Relaxed structures: P63/mmc AlTi4N3(0001) on Fm-3m Pt(111)

12 cells of AlTi4N3(0001) on 13 of Pt(111), with [1-100] along [3-41]; the film is strained by −2.8% and −2.8% in the plane and +1.8% along its normal. The learned potential PET-MAD placed the film on the substrate, for up to three pairs of terminations. DFT then relaxed up to 6 Å on each side of the interface, with the rest of the substrate held and the rest of the film rigid, and the same atoms of each slab alone.

The interface (12 Al, 36 N, 78 Pt and 48 Ti atoms), relaxed in r2SCAN+rVV10:
174
Lattice="-2.7828 9.6397 0 -6.9569 -7.2298 0 0 0 38.4" pbc="T T F"
Pt -6.955 -4.012 7.584
Pt -4.172 -4.012 7.584
Pt -8.346 -1.602 7.584
Pt -5.564 -1.602 7.584
Pt -2.781 -1.602 7.584
Pt -6.955 0.808 7.584
Pt -4.172 0.808 7.584
Pt -1.389 0.808 7.584
Pt -8.346 3.218 7.584
Pt -5.564 3.218 7.584
Pt -2.781 3.218 7.584
Pt -4.172 5.628 7.584
Pt -2.781 8.038 7.584
Pt -6.956 -5.623 9.875
Pt -5.565 -3.213 9.875
Pt -6.956 -0.803 9.875
Pt -4.173 -0.803 9.875
Pt -1.391 -0.803 9.875
Pt -8.347 1.607 9.875
Pt -5.565 1.607 9.875
Pt -2.782 1.607 9.875
Pt -6.956 4.017 9.875
Pt -4.173 4.017 9.875
Pt -1.39 4.017 9.875
Pt -5.565 6.427 9.875
Pt -2.782 6.427 9.875
Pt -5.566 -4.82 12.126
Pt -6.957 -2.41 12.126
Pt -4.174 -2.41 12.126
Pt -8.348 0 12.126
Pt -5.566 0 12.126
Pt -2.783 0 12.126
Pt 0 0 12.126
Pt -6.957 2.41 12.126
Pt -4.174 2.41 12.126
Pt -1.391 2.41 12.126
Pt -5.566 4.82 12.126
Pt -2.783 4.82 12.126
Pt -4.174 7.23 12.126
Pt -6.939 -3.995 14.392
Pt -4.172 -3.987 14.384
Pt -8.336 -1.594 14.361
Pt -5.552 -1.58 14.367
Pt -2.78 -1.548 14.365
Pt -6.974 0.821 14.368
Pt -4.188 0.847 14.366
Pt -1.396 0.852 14.396
Pt -8.363 3.232 14.402
Pt -5.594 3.236 14.363
Pt -2.79 3.244 14.377
Pt -4.18 5.658 14.359
Pt -2.789 8.066 14.388
Pt -6.929 -0.782 16.642
Pt -5.608 1.647 16.647
Pt -1.376 4.029 16.645
Pt -4.239 4.064 16.606
Pt -2.747 6.432 16.615
Pt -5.539 6.546 16.619
Pt -6.96 -5.576 16.7
Pt -5.531 -3.142 16.678
Pt -4.17 -0.712 16.651
Pt -1.377 -0.721 16.669
Pt -8.346 1.621 16.689
Pt -2.827 1.675 16.673
Pt -6.988 4.078 16.667
Pt -2.841 4.747 18.882
Pt -5.615 5.009 18.915
Pt -3.996 7.295 18.934
Pt -6.936 -2.471 19.038
Pt -4.057 -2.251 19.019
Pt -8.26 -0.13 19.008
Pt -2.742 0.09 19.041
Pt -1.457 2.395 19.042
Pt -7.034 2.484 19.044
Pt -4.356 2.499 19.005
Pt -5.589 -4.734 19.053
Pt -5.553 0.033 19.061
Pt -9.679 2.448 19.056
Ti -7.41 -4.031 21.203
Ti -4.701 -3.294 21.187
Ti -6.774 -1.187 21.197
Ti -4.012 -0.444 21.199
Ti -1.23 0.416 21.205
Ti -8.914 0.831 21.182
Ti -6.051 1.57 21.199
Ti -3.23 2.392 21.187
Ti -8.185 3.55 21.206
Ti -5.361 4.317 21.205
Ti -2.564 5.256 21.209
Ti -4.763 7.198 21.209
N -5.847 -4.461 22.416
N -7.928 -2.421 22.372
N -5.163 -1.651 22.356
N -2.379 -0.831 22.377
N -7.258 0.405 22.358
N -4.427 1.183 22.354
N -1.649 1.996 22.411
N -9.346 2.397 22.42
N -6.543 3.175 22.39
N -3.728 3.996 22.35
N -5.863 5.961 22.364
N -3.09 6.828 22.362
Ti -7.008 -5.646 23.616
Ti -6.314 -2.821 23.603
Ti -3.547 -2.048 23.603
Ti -8.399 -0.804 23.6
Ti -5.614 -0.022 23.603
Ti -2.841 0.771 23.605
Ti -7.695 1.979 23.605
Ti -4.898 2.78 23.601
Ti -2.13 3.607 23.6
Ti -7.003 4.783 23.603
Ti -4.228 5.593 23.596
Ti -3.547 8.406 23.601
N -7.47 -4.036 24.89
N -4.691 -3.243 24.886
N -6.778 -1.225 24.882
N -3.994 -0.429 24.881
N -1.212 0.377 24.891
N -8.868 0.784 24.887
N -6.077 1.583 24.881
N -3.29 2.386 24.885
N -8.167 3.588 24.892
N -5.38 4.39 24.882
N -2.602 5.203 24.88
N -4.694 7.203 24.883
Ti -5.852 -4.441 26.15
Ti -7.939 -2.433 26.15
Ti -5.157 -1.629 26.15
Ti -2.374 -0.826 26.15
Ti -7.244 0.379 26.15
Ti -4.461 1.182 26.15
Ti -1.678 1.986 26.15
Ti -9.331 2.387 26.15
Ti -6.548 3.191 26.15
Ti -3.765 3.994 26.15
Ti -5.852 6.002 26.15
Ti -3.07 6.805 26.15
N -7.011 -5.649 27.371
N -6.316 -2.837 27.371
N -3.533 -2.034 27.371
N -8.403 -0.829 27.371
N -5.62 -0.026 27.371
N -2.837 0.777 27.371
N -7.707 1.982 27.371
N -4.924 2.786 27.371
N -2.142 3.589 27.371
N -7.011 4.794 27.371
N -4.229 5.597 27.371
N -3.533 8.409 27.371
Ti -7.473 -4.043 28.554
Ti -4.691 -3.239 28.554
Ti -6.778 -1.231 28.554
Ti -3.995 -0.428 28.554
Ti -1.212 0.376 28.554
Ti -8.865 0.777 28.554
Ti -6.082 1.581 28.554
Ti -3.299 2.384 28.554
Ti -8.169 3.589 28.554
Ti -5.386 4.392 28.554
Ti -2.604 5.196 28.554
Ti -4.691 7.204 28.554
Al -5.845 -4.445 30.797
Al -7.932 -2.436 30.797
Al -5.149 -1.633 30.797
Al -2.367 -0.83 30.797
Al -7.237 0.375 30.797
Al -4.454 1.179 30.797
Al -1.671 1.982 30.797
Al -9.324 2.384 30.797
Al -6.541 3.187 30.797
Al -3.758 3.99 30.797
Al -5.845 5.998 30.797
Al -3.062 6.802 30.797

The strained slab of P63/mmc AlTi4N3(0001) alone (12 Al, 36 N and 48 Ti atoms), relaxed in r2SCAN+rVV10:
96
Lattice="-2.7828 9.6397 0 -6.9569 -7.2298 0 0 0 23.04" pbc="T T F"
Ti -7.465 -4.047 6.751
Ti -4.682 -3.243 6.751
Ti -6.769 -1.235 6.751
Ti -3.986 -0.432 6.751
Ti -1.203 0.372 6.751
Ti -8.856 0.773 6.751
Ti -6.073 1.576 6.751
Ti -3.291 2.38 6.751
Ti -8.16 3.585 6.751
Ti -5.378 4.388 6.751
Ti -2.595 5.191 6.751
Ti -4.682 7.2 6.751
N -5.841 -4.448 7.902
N -7.928 -2.44 7.902
N -5.146 -1.637 7.902
N -2.363 -0.833 7.902
N -7.233 0.372 7.902
N -4.45 1.175 7.902
N -1.667 1.978 7.902
N -9.32 2.38 7.902
N -6.537 3.183 7.902
N -3.754 3.987 7.902
N -5.841 5.995 7.902
N -3.058 6.798 7.902
Ti -6.999 -5.654 9.126
Ti -6.303 -2.842 9.126
Ti -3.52 -2.039 9.126
Ti -8.39 -0.834 9.126
Ti -5.607 -0.03 9.126
Ti -2.824 0.773 9.126
Ti -7.694 1.978 9.126
Ti -4.912 2.781 9.126
Ti -2.129 3.584 9.126
Ti -6.999 4.789 9.126
Ti -4.216 5.593 9.126
Ti -3.52 8.404 9.126
N -7.463 -4.047 10.414
N -4.68 -3.244 10.413
N -6.767 -1.235 10.414
N -3.984 -0.432 10.413
N -1.202 0.371 10.414
N -8.854 0.773 10.413
N -6.071 1.576 10.413
N -3.288 2.38 10.413
N -8.158 3.585 10.414
N -5.376 4.388 10.414
N -2.593 5.191 10.414
N -4.68 7.2 10.413
Ti -5.842 -4.447 11.677
Ti -7.929 -2.439 11.677
Ti -5.146 -1.635 11.677
Ti -2.363 -0.832 11.677
Ti -7.233 0.373 11.677
Ti -4.45 1.176 11.677
Ti -1.668 1.979 11.677
Ti -9.32 2.381 11.677
Ti -6.538 3.184 11.677
Ti -3.755 3.988 11.677
Ti -5.842 5.996 11.677
Ti -3.059 6.799 11.677
N -7.001 -5.655 12.898
N -6.305 -2.844 12.898
N -3.522 -2.04 12.898
N -8.392 -0.835 12.898
N -5.609 -0.032 12.898
N -2.827 0.771 12.898
N -7.697 1.976 12.898
N -4.914 2.78 12.898
N -2.131 3.583 12.898
N -7.001 4.788 12.898
N -4.218 5.591 12.898
N -3.522 8.403 12.898
Ti -7.463 -4.049 14.081
Ti -4.68 -3.245 14.081
Ti -6.767 -1.237 14.081
Ti -3.985 -0.434 14.081
Ti -1.202 0.37 14.081
Ti -8.854 0.771 14.081
Ti -6.072 1.575 14.081
Ti -3.289 2.378 14.081
Ti -8.159 3.583 14.081
Ti -5.376 4.386 14.081
Ti -2.593 5.189 14.081
Ti -4.68 7.198 14.081
Al -5.835 -4.451 16.324
Al -7.922 -2.442 16.324
Al -5.139 -1.639 16.324
Al -2.356 -0.836 16.324
Al -7.226 0.369 16.324
Al -4.443 1.172 16.324
Al -1.661 1.976 16.324
Al -9.313 2.377 16.324
Al -6.53 3.181 16.324
Al -3.748 3.984 16.324
Al -5.835 5.992 16.324
Al -3.052 6.796 16.324
